Monoclinic Ba2Au6Tl3In3 from first principles

This crystal was built from BaAu3In3 (Pmmn; itself a constructed crystal) by replacing 50% of the In by Tl in an ordered pattern.

How was it computed?
We optimised the atoms and lattice with plane-wave r2SCAN in our DFT code, keeping the symmetry. For comparison we relaxed it with the hybrid HSE06 (our DFT code) and PBEsol (our DFT code).

Computing times, on virtual CPUs of a shared AMD EPYC server
Method | k-points | One run
r2SCAN (our DFT code) | 7×4×4 | 2.7 min on 2 CPUs
PBEsol (our DFT code) | 7×4×4 | 2.9 min on 1 CPU
r2SCAN+D3(BJ)-ATM (our DFT code) | 7×4×4 | 83 s on 2 CPUs
TM (VASP) | 7×4×4 | not given
HSE06 (our DFT code) | 7×4×4 | 1.8 min on 12 CPUs
HISS (our DFT code) | 7×4×4 | 1.8 min on 12 CPUs
One run is the wall time to compute the 14-atom cell from scratch, at fixed geometry with those k-points, plus any analysis of its bands, orbitals and charges, which differs between methods.

HSE06 tends to make a metal's bands too wide and its moments too large, so a GGA is often nearer to measurement. The density of states is a broadened average over interpolated bands, and can be 20% or more from the value at the Fermi level itself.

Where are the atoms?
data_Ba2Au6Tl3In3
_symmetry_space_group_name_H-M 'Pm'
_symmetry_Int_Tables_number 6
_cell_length_a 8.072
_cell_length_b 4.707
_cell_length_c 9.357
_cell_angle_alpha 90
_cell_angle_beta 90.31
_cell_angle_gamma 90
loop_
_atom_site_label
_atom_site_fract_x
_atom_site_fract_y
_atom_site_fract_z
Tl1 0.4962 0 0.1355
Tl2 0.0009 0.5 0.8605
Tl3 0.803 0 0.6159
In1 0.6925 0.5 0.3904
In2 0.1941 0 0.6083
In3 0.3082 0.5 0.3874
Ba1 0.0006 0 0.2298
Ba2 0.5028 0.5 0.773
Au1 0.4929 0 0.4507
Au2 0.0073 0.5 0.5364
Au3 0.7661 0 0.9193
Au4 0.7378 0.5 0.098
Au5 0.238 0 0.9013
Au6 0.2598 0.5 0.0935

What does the calculation predict?
Method | Formation energy (eV/atom) | Volume per atom (Å³) | Bulk modulus (GPa) | Density of states within 0.4 eV of E_F (states/eV per atom)
r2SCAN | −0.481 | 25.40 | 57 | 0.36
HSE06 | −0.432 | 25.46 | n/a | 0.32
PBEsol | −0.413 | 24.43 | 65 | 0.37

It has no band gap in r2SCAN. It has none in HSE06 or HISS either. The machine-learned potential SevenNet-l3i5 disagrees on the bulk modulus, giving 38 GPa.

What is known of its stability?
At 0 K, PBEsol finds no imaginary vibration at the zone centre.